Relaxed structures from a DFT study of H2S adsorbed on graphite(0001)

They can include metastable forms and reference structures, such as a clean host or a free molecule. Learned potentials proposed many of the starting structures, and made any amorphous part.

A slab (C150H2S), relaxed in r2SCAN+rVV10 with the first 100 atoms held:
153
Lattice="12.2736 0 0 -6.1368 10.6293 0 0 0 24" pbc="T T F"
C 0 0 5
C 2.455 0 5
C 4.909 0 5
C 7.364 0 5
C 9.819 0 5
C 0 1.417 5
C 2.455 1.417 5
C 4.909 1.417 5
C 7.364 1.417 5
C 9.819 1.417 5
C -1.227 2.126 5
C 1.227 2.126 5
C 3.682 2.126 5
C 6.137 2.126 5
C 8.591 2.126 5
C -1.227 3.543 5
C 1.227 3.543 5
C 3.682 3.543 5
C 6.137 3.543 5
C 8.591 3.543 5
C -2.455 4.252 5
C 0 4.252 5
C 2.455 4.252 5
C 4.909 4.252 5
C 7.364 4.252 5
C -2.455 5.669 5
C 0 5.669 5
C 2.455 5.669 5
C 4.909 5.669 5
C 7.364 5.669 5
C -3.682 6.378 5
C -1.227 6.378 5
C 1.227 6.378 5
C 3.682 6.378 5
C 6.137 6.378 5
C -3.682 7.795 5
C -1.227 7.795 5
C 1.227 7.795 5
C 3.682 7.795 5
C 6.137 7.795 5
C -4.909 8.503 5
C -2.455 8.503 5
C 0 8.503 5
C 2.455 8.503 5
C 4.909 8.503 5
C -4.909 9.921 5
C -2.455 9.921 5
C 0 9.921 5
C 2.455 9.921 5
C 4.909 9.921 5
C 0 0 8.342
C 2.455 0 8.342
C 4.909 0 8.342
C 7.364 0 8.342
C 9.819 0 8.342
C 1.227 0.709 8.342
C 3.682 0.709 8.342
C 6.137 0.709 8.342
C 8.591 0.709 8.342
C 11.046 0.709 8.342
C -1.227 2.126 8.342
C 1.227 2.126 8.342
C 3.682 2.126 8.342
C 6.137 2.126 8.342
C 8.591 2.126 8.342
C 0 2.834 8.342
C 2.455 2.834 8.342
C 4.909 2.834 8.342
C 7.364 2.834 8.342
C 9.819 2.834 8.342
C -2.455 4.252 8.342
C 0 4.252 8.342
C 2.455 4.252 8.342
C 4.909 4.252 8.342
C 7.364 4.252 8.342
C -1.227 4.96 8.342
C 1.227 4.96 8.342
C 3.682 4.96 8.342
C 6.137 4.96 8.342
C 8.591 4.96 8.342
C -3.682 6.378 8.342
C -1.227 6.378 8.342
C 1.227 6.378 8.342
C 3.682 6.378 8.342
C 6.137 6.378 8.342
C -2.455 7.086 8.342
C 0 7.086 8.342
C 2.455 7.086 8.342
C 4.909 7.086 8.342
C 7.364 7.086 8.342
C -4.909 8.503 8.342
C -2.455 8.503 8.342
C 0 8.503 8.342
C 2.455 8.503 8.342
C 4.909 8.503 8.342
C -3.682 9.212 8.342
C -1.227 9.212 8.342
C 1.227 9.212 8.342
C 3.682 9.212 8.342
C 6.137 9.212 8.342
C 0.055 1.32 11.715
C 2.51 1.32 11.714
C 4.964 1.32 11.715
C 7.419 1.32 11.715
C 9.874 1.32 11.715
C -1.172 2.029 11.715
C 1.282 2.029 11.713
C 3.737 2.029 11.713
C 6.192 2.029 11.715
C 8.646 2.029 11.715
C -1.172 3.446 11.713
C 1.282 3.446 11.709
C 3.737 3.446 11.708
C 6.191 3.446 11.713
C 8.646 3.446 11.715
C -2.4 4.155 11.714
C 0.055 4.155 11.709
C 2.51 4.154 11.702
C 4.964 4.155 11.708
C 7.419 4.155 11.714
C -2.4 5.572 11.713
C 0.055 5.572 11.705
C 2.51 5.572 11.692
C 4.964 5.572 11.704
C 7.419 5.572 11.713
C -3.627 6.28 11.714
C -1.172 6.28 11.71
C 1.282 6.28 11.696
C 3.737 6.28 11.695
C 6.192 6.28 11.709
C -3.627 7.698 11.714
C -1.173 7.697 11.711
C 1.282 7.697 11.703
C 3.737 7.697 11.702
C 6.192 7.697 11.711
C -4.855 8.406 11.714
C -2.4 8.406 11.714
C 0.054 8.406 11.71
C 2.51 8.406 11.706
C 4.965 8.406 11.709
C -4.854 9.824 11.715
C -2.4 9.824 11.715
C 0.055 9.823 11.713
C 2.51 9.824 11.712
C 4.964 9.823 11.713
C -6.082 10.532 11.715
C -3.627 10.532 11.715
C -1.173 10.532 11.715
C 1.282 10.532 11.714
C 3.737 10.532 11.714
H 2.53 7.079 14.423
S 2.571 5.871 15.007
H 2.564 6.41 16.237

A slab (C150H2S), relaxed in r2SCAN+rVV10 with the first 100 atoms held:
153
Lattice="12.2736 0 0 -6.1368 10.6293 0 0 0 24" pbc="T T F"
C 0 0 5
C 2.455 0 5
C 4.909 0 5
C 7.364 0 5
C 9.819 0 5
C 0 1.417 5
C 2.455 1.417 5
C 4.909 1.417 5
C 7.364 1.417 5
C 9.819 1.417 5
C -1.227 2.126 5
C 1.227 2.126 5
C 3.682 2.126 5
C 6.137 2.126 5
C 8.591 2.126 5
C -1.227 3.543 5
C 1.227 3.543 5
C 3.682 3.543 5
C 6.137 3.543 5
C 8.591 3.543 5
C -2.455 4.252 5
C 0 4.252 5
C 2.455 4.252 5
C 4.909 4.252 5
C 7.364 4.252 5
C -2.455 5.669 5
C 0 5.669 5
C 2.455 5.669 5
C 4.909 5.669 5
C 7.364 5.669 5
C -3.682 6.378 5
C -1.227 6.378 5
C 1.227 6.378 5
C 3.682 6.378 5
C 6.137 6.378 5
C -3.682 7.795 5
C -1.227 7.795 5
C 1.227 7.795 5
C 3.682 7.795 5
C 6.137 7.795 5
C -4.909 8.503 5
C -2.455 8.503 5
C 0 8.503 5
C 2.455 8.503 5
C 4.909 8.503 5
C -4.909 9.921 5
C -2.455 9.921 5
C 0 9.921 5
C 2.455 9.921 5
C 4.909 9.921 5
C 0 0 8.342
C 2.455 0 8.342
C 4.909 0 8.342
C 7.364 0 8.342
C 9.819 0 8.342
C 1.227 0.709 8.342
C 3.682 0.709 8.342
C 6.137 0.709 8.342
C 8.591 0.709 8.342
C 11.046 0.709 8.342
C -1.227 2.126 8.342
C 1.227 2.126 8.342
C 3.682 2.126 8.342
C 6.137 2.126 8.342
C 8.591 2.126 8.342
C 0 2.834 8.342
C 2.455 2.834 8.342
C 4.909 2.834 8.342
C 7.364 2.834 8.342
C 9.819 2.834 8.342
C -2.455 4.252 8.342
C 0 4.252 8.342
C 2.455 4.252 8.342
C 4.909 4.252 8.342
C 7.364 4.252 8.342
C -1.227 4.96 8.342
C 1.227 4.96 8.342
C 3.682 4.96 8.342
C 6.137 4.96 8.342
C 8.591 4.96 8.342
C -3.682 6.378 8.342
C -1.227 6.378 8.342
C 1.227 6.378 8.342
C 3.682 6.378 8.342
C 6.137 6.378 8.342
C -2.455 7.086 8.342
C 0 7.086 8.342
C 2.455 7.086 8.342
C 4.909 7.086 8.342
C 7.364 7.086 8.342
C -4.909 8.503 8.342
C -2.455 8.503 8.342
C 0 8.503 8.342
C 2.455 8.503 8.342
C 4.909 8.503 8.342
C -3.682 9.212 8.342
C -1.227 9.212 8.342
C 1.227 9.212 8.342
C 3.682 9.212 8.342
C 6.137 9.212 8.342
C 0.097 1.356 11.704
C 2.552 1.355 11.709
C 5.007 1.355 11.715
C 7.462 1.355 11.716
C 9.916 1.355 11.712
C -1.13 2.064 11.711
C 1.325 2.064 11.709
C 3.779 2.064 11.714
C 6.234 2.064 11.716
C 8.689 2.064 11.715
C -1.13 3.481 11.715
C 1.325 3.481 11.715
C 3.779 3.481 11.716
C 6.234 3.481 11.716
C 8.689 3.481 11.716
C -2.357 4.19 11.716
C 0.097 4.19 11.715
C 2.552 4.19 11.716
C 5.007 4.19 11.716
C 7.462 4.19 11.716
C -2.357 5.607 11.715
C 0.097 5.607 11.716
C 2.552 5.607 11.716
C 5.007 5.607 11.715
C 7.462 5.607 11.713
C -3.585 6.316 11.713
C -1.13 6.316 11.716
C 1.325 6.316 11.716
C 3.779 6.316 11.714
C 6.234 6.316 11.712
C -3.584 7.733 11.708
C -1.13 7.733 11.715
C 1.325 7.733 11.716
C 3.779 7.733 11.712
C 6.234 7.733 11.705
C -4.811 8.442 11.699
C -2.357 8.442 11.711
C 0.097 8.442 11.716
C 2.552 8.442 11.713
C 5.006 8.442 11.704
C -4.812 9.859 11.694
C -2.357 9.859 11.709
C 0.097 9.859 11.716
C 2.552 9.859 11.713
C 5.007 9.859 11.7
C -6.039 10.568 11.695
C -3.584 10.568 11.703
C -1.13 10.568 11.714
C 1.325 10.568 11.716
C 3.779 10.568 11.708
H 6.356 8.89 14.416
S -5.657 10.063 15.016
H 6.495 9.521 16.238

A slab (C150H2S), relaxed in r2SCAN+rVV10 with the first 100 atoms held:
153
Lattice="12.2736 0 0 -6.1368 10.6293 0 0 0 24" pbc="T T F"
C 0 0 5
C 2.455 0 5
C 4.909 0 5
C 7.364 0 5
C 9.819 0 5
C 0 1.417 5
C 2.455 1.417 5
C 4.909 1.417 5
C 7.364 1.417 5
C 9.819 1.417 5
C -1.227 2.126 5
C 1.227 2.126 5
C 3.682 2.126 5
C 6.137 2.126 5
C 8.591 2.126 5
C -1.227 3.543 5
C 1.227 3.543 5
C 3.682 3.543 5
C 6.137 3.543 5
C 8.591 3.543 5
C -2.455 4.252 5
C 0 4.252 5
C 2.455 4.252 5
C 4.909 4.252 5
C 7.364 4.252 5
C -2.455 5.669 5
C 0 5.669 5
C 2.455 5.669 5
C 4.909 5.669 5
C 7.364 5.669 5
C -3.682 6.378 5
C -1.227 6.378 5
C 1.227 6.378 5
C 3.682 6.378 5
C 6.137 6.378 5
C -3.682 7.795 5
C -1.227 7.795 5
C 1.227 7.795 5
C 3.682 7.795 5
C 6.137 7.795 5
C -4.909 8.503 5
C -2.455 8.503 5
C 0 8.503 5
C 2.455 8.503 5
C 4.909 8.503 5
C -4.909 9.921 5
C -2.455 9.921 5
C 0 9.921 5
C 2.455 9.921 5
C 4.909 9.921 5
C 0 0 8.342
C 2.455 0 8.342
C 4.909 0 8.342
C 7.364 0 8.342
C 9.819 0 8.342
C 1.227 0.709 8.342
C 3.682 0.709 8.342
C 6.137 0.709 8.342
C 8.591 0.709 8.342
C 11.046 0.709 8.342
C -1.227 2.126 8.342
C 1.227 2.126 8.342
C 3.682 2.126 8.342
C 6.137 2.126 8.342
C 8.591 2.126 8.342
C 0 2.834 8.342
C 2.455 2.834 8.342
C 4.909 2.834 8.342
C 7.364 2.834 8.342
C 9.819 2.834 8.342
C -2.455 4.252 8.342
C 0 4.252 8.342
C 2.455 4.252 8.342
C 4.909 4.252 8.342
C 7.364 4.252 8.342
C -1.227 4.96 8.342
C 1.227 4.96 8.342
C 3.682 4.96 8.342
C 6.137 4.96 8.342
C 8.591 4.96 8.342
C -3.682 6.378 8.342
C -1.227 6.378 8.342
C 1.227 6.378 8.342
C 3.682 6.378 8.342
C 6.137 6.378 8.342
C -2.455 7.086 8.342
C 0 7.086 8.342
C 2.455 7.086 8.342
C 4.909 7.086 8.342
C 7.364 7.086 8.342
C -4.909 8.503 8.342
C -2.455 8.503 8.342
C 0 8.503 8.342
C 2.455 8.503 8.342
C 4.909 8.503 8.342
C -3.682 9.212 8.342
C -1.227 9.212 8.342
C 1.227 9.212 8.342
C 3.682 9.212 8.342
C 6.137 9.212 8.342
C 0.052 1.385 11.694
C 2.507 1.386 11.703
C 4.962 1.385 11.704
C 7.416 1.385 11.7
C 9.87 1.385 11.691
C -1.176 2.094 11.693
C 1.28 2.094 11.701
C 3.734 2.094 11.704
C 6.189 2.094 11.703
C 8.643 2.094 11.697
C -1.175 3.512 11.699
C 1.28 3.512 11.703
C 3.734 3.511 11.704
C 6.189 3.511 11.704
C 8.644 3.511 11.701
C -2.403 4.22 11.701
C 0.052 4.22 11.702
C 2.507 4.22 11.704
C 4.962 4.22 11.704
C 7.416 4.22 11.703
C -2.403 5.637 11.704
C 0.052 5.638 11.704
C 2.507 5.638 11.704
C 4.961 5.637 11.704
C 7.416 5.637 11.704
C -3.63 6.346 11.704
C -1.175 6.346 11.704
C 1.28 6.346 11.704
C 3.734 6.346 11.704
C 6.189 6.346 11.704
C -3.63 7.763 11.704
C -1.175 7.763 11.704
C 1.28 7.763 11.703
C 3.734 7.763 11.701
C 6.189 7.763 11.702
C -4.857 8.472 11.703
C -2.402 8.472 11.704
C 0.052 8.472 11.703
C 2.507 8.472 11.7
C 4.961 8.472 11.697
C -4.857 9.889 11.7
C -2.402 9.889 11.704
C 0.052 9.889 11.703
C 2.507 9.889 11.696
C 4.961 9.889 11.69
C -6.085 10.597 11.692
C -3.63 10.598 11.703
C -1.175 10.598 11.704
C 1.28 10.598 11.7
C 3.734 10.597 11.689
H 11.461 1.212 14.313
H 5.873 10.208 15.181
S 10.966 0.417 15.277

A slab (C150H2S), relaxed in r2SCAN+rVV10 with the first 100 atoms held:
153
Lattice="12.2736 0 0 -6.1368 10.6293 0 0 0 24" pbc="T T F"
C 0 0 5
C 2.455 0 5
C 4.909 0 5
C 7.364 0 5
C 9.819 0 5
C 0 1.417 5
C 2.455 1.417 5
C 4.909 1.417 5
C 7.364 1.417 5
C 9.819 1.417 5
C -1.227 2.126 5
C 1.227 2.126 5
C 3.682 2.126 5
C 6.137 2.126 5
C 8.591 2.126 5
C -1.227 3.543 5
C 1.227 3.543 5
C 3.682 3.543 5
C 6.137 3.543 5
C 8.591 3.543 5
C -2.455 4.252 5
C 0 4.252 5
C 2.455 4.252 5
C 4.909 4.252 5
C 7.364 4.252 5
C -2.455 5.669 5
C 0 5.669 5
C 2.455 5.669 5
C 4.909 5.669 5
C 7.364 5.669 5
C -3.682 6.378 5
C -1.227 6.378 5
C 1.227 6.378 5
C 3.682 6.378 5
C 6.137 6.378 5
C -3.682 7.795 5
C -1.227 7.795 5
C 1.227 7.795 5
C 3.682 7.795 5
C 6.137 7.795 5
C -4.909 8.503 5
C -2.455 8.503 5
C 0 8.503 5
C 2.455 8.503 5
C 4.909 8.503 5
C -4.909 9.921 5
C -2.455 9.921 5
C 0 9.921 5
C 2.455 9.921 5
C 4.909 9.921 5
C 0 0 8.342
C 2.455 0 8.342
C 4.909 0 8.342
C 7.364 0 8.342
C 9.819 0 8.342
C 1.227 0.709 8.342
C 3.682 0.709 8.342
C 6.137 0.709 8.342
C 8.591 0.709 8.342
C 11.046 0.709 8.342
C -1.227 2.126 8.342
C 1.227 2.126 8.342
C 3.682 2.126 8.342
C 6.137 2.126 8.342
C 8.591 2.126 8.342
C 0 2.834 8.342
C 2.455 2.834 8.342
C 4.909 2.834 8.342
C 7.364 2.834 8.342
C 9.819 2.834 8.342
C -2.455 4.252 8.342
C 0 4.252 8.342
C 2.455 4.252 8.342
C 4.909 4.252 8.342
C 7.364 4.252 8.342
C -1.227 4.96 8.342
C 1.227 4.96 8.342
C 3.682 4.96 8.342
C 6.137 4.96 8.342
C 8.591 4.96 8.342
C -3.682 6.378 8.342
C -1.227 6.378 8.342
C 1.227 6.378 8.342
C 3.682 6.378 8.342
C 6.137 6.378 8.342
C -2.455 7.086 8.342
C 0 7.086 8.342
C 2.455 7.086 8.342
C 4.909 7.086 8.342
C 7.364 7.086 8.342
C -4.909 8.503 8.342
C -2.455 8.503 8.342
C 0 8.503 8.342
C 2.455 8.503 8.342
C 4.909 8.503 8.342
C -3.682 9.212 8.342
C -1.227 9.212 8.342
C 1.227 9.212 8.342
C 3.682 9.212 8.342
C 6.137 9.212 8.342
C 0.046 1.304 11.7
C 2.502 1.303 11.7
C 4.956 1.304 11.709
C 7.41 1.304 11.711
C 9.865 1.304 11.709
C 1.274 2.012 11.703
C 3.729 2.012 11.707
C 6.183 2.012 11.711
C 8.638 2.012 11.711
C 11.092 2.012 11.707
C -1.181 3.43 11.711
C 1.274 3.43 11.709
C 3.728 3.429 11.71
C 6.183 3.429 11.712
C 8.638 3.429 11.712
C 0.046 4.138 11.711
C 2.501 4.138 11.711
C 4.956 4.138 11.712
C 7.41 4.138 11.712
C 9.865 4.138 11.712
C -2.408 5.555 11.712
C 0.046 5.555 11.712
C 2.501 5.555 11.712
C 4.956 5.555 11.711
C 7.41 5.555 11.71
C -1.181 6.264 11.712
C 1.274 6.264 11.712
C 3.728 6.264 11.711
C 6.183 6.264 11.709
C 8.638 6.264 11.709
C -3.635 7.681 11.704
C -1.181 7.681 11.71
C 1.274 7.681 11.712
C 3.728 7.681 11.71
C 6.183 7.681 11.704
C -2.408 8.39 11.706
C 0.046 8.39 11.711
C 2.501 8.39 11.711
C 4.955 8.39 11.705
C 7.411 8.39 11.696
C -4.863 9.807 11.686
C -2.408 9.807 11.701
C 0.046 9.807 11.711
C 2.501 9.807 11.71
C 4.955 9.807 11.701
C -3.635 10.516 11.692
C -1.181 10.516 11.708
C 1.274 10.516 11.711
C 3.728 10.516 11.707
C 6.183 10.515 11.692
H 0.825 0.514 14.392
H -4.868 9.269 14.467
S -4.815 10.308 15.317

A slab (C150), relaxed in r2SCAN+rVV10 with the first 100 atoms held:
150
Lattice="12.2736 0 0 -6.1368 10.6293 0 0 0 24" pbc="T T F"
C 0 0 5
C 2.455 0 5
C 4.909 0 5
C 7.364 0 5
C 9.819 0 5
C 0 1.417 5
C 2.455 1.417 5
C 4.909 1.417 5
C 7.364 1.417 5
C 9.819 1.417 5
C -1.227 2.126 5
C 1.227 2.126 5
C 3.682 2.126 5
C 6.137 2.126 5
C 8.591 2.126 5
C -1.227 3.543 5
C 1.227 3.543 5
C 3.682 3.543 5
C 6.137 3.543 5
C 8.591 3.543 5
C -2.455 4.252 5
C 0 4.252 5
C 2.455 4.252 5
C 4.909 4.252 5
C 7.364 4.252 5
C -2.455 5.669 5
C 0 5.669 5
C 2.455 5.669 5
C 4.909 5.669 5
C 7.364 5.669 5
C -3.682 6.378 5
C -1.227 6.378 5
C 1.227 6.378 5
C 3.682 6.378 5
C 6.137 6.378 5
C -3.682 7.795 5
C -1.227 7.795 5
C 1.227 7.795 5
C 3.682 7.795 5
C 6.137 7.795 5
C -4.909 8.503 5
C -2.455 8.503 5
C 0 8.503 5
C 2.455 8.503 5
C 4.909 8.503 5
C -4.909 9.921 5
C -2.455 9.921 5
C 0 9.921 5
C 2.455 9.921 5
C 4.909 9.921 5
C 0 0 8.342
C 2.455 0 8.342
C 4.909 0 8.342
C 7.364 0 8.342
C 9.819 0 8.342
C 1.227 0.709 8.342
C 3.682 0.709 8.342
C 6.137 0.709 8.342
C 8.591 0.709 8.342
C 11.046 0.709 8.342
C -1.227 2.126 8.342
C 1.227 2.126 8.342
C 3.682 2.126 8.342
C 6.137 2.126 8.342
C 8.591 2.126 8.342
C 0 2.834 8.342
C 2.455 2.834 8.342
C 4.909 2.834 8.342
C 7.364 2.834 8.342
C 9.819 2.834 8.342
C -2.455 4.252 8.342
C 0 4.252 8.342
C 2.455 4.252 8.342
C 4.909 4.252 8.342
C 7.364 4.252 8.342
C -1.227 4.96 8.342
C 1.227 4.96 8.342
C 3.682 4.96 8.342
C 6.137 4.96 8.342
C 8.591 4.96 8.342
C -3.682 6.378 8.342
C -1.227 6.378 8.342
C 1.227 6.378 8.342
C 3.682 6.378 8.342
C 6.137 6.378 8.342
C -2.455 7.086 8.342
C 0 7.086 8.342
C 2.455 7.086 8.342
C 4.909 7.086 8.342
C 7.364 7.086 8.342
C -4.909 8.503 8.342
C -2.455 8.503 8.342
C 0 8.503 8.342
C 2.455 8.503 8.342
C 4.909 8.503 8.342
C -3.682 9.212 8.342
C -1.227 9.212 8.342
C 1.227 9.212 8.342
C 3.682 9.212 8.342
C 6.137 9.212 8.342
C 2.432 0.032 11.71
C 4.887 0.032 11.71
C 7.342 0.032 11.71
C 9.796 0.032 11.71
C 12.251 0.032 11.71
C -0.023 1.449 11.71
C 2.432 1.449 11.71
C 4.887 1.449 11.71
C 7.342 1.449 11.71
C 9.796 1.449 11.71
C 1.205 2.158 11.71
C 3.659 2.158 11.71
C 6.114 2.158 11.71
C 8.569 2.158 11.71
C 11.024 2.158 11.71
C -1.25 3.575 11.71
C 1.205 3.575 11.71
C 3.659 3.575 11.71
C 6.114 3.575 11.71
C 8.569 3.575 11.71
C -0.023 4.283 11.71
C 2.432 4.283 11.71
C 4.887 4.283 11.71
C 7.342 4.283 11.71
C 9.796 4.283 11.71
C -2.477 5.701 11.71
C -0.023 5.701 11.71
C 2.432 5.701 11.71
C 4.887 5.701 11.71
C 7.342 5.701 11.71
C -1.25 6.409 11.71
C 1.205 6.409 11.71
C 3.659 6.409 11.71
C 6.114 6.409 11.71
C 8.569 6.409 11.71
C -3.705 7.826 11.71
C -1.25 7.826 11.71
C 1.205 7.826 11.71
C 3.659 7.826 11.71
C 6.114 7.826 11.71
C -2.477 8.535 11.71
C -0.023 8.535 11.71
C 2.432 8.535 11.71
C 4.887 8.535 11.71
C 7.342 8.535 11.71
C -4.932 9.952 11.71
C -2.477 9.952 11.71
C -0.023 9.952 11.71
C 2.432 9.952 11.71
C 4.887 9.952 11.71
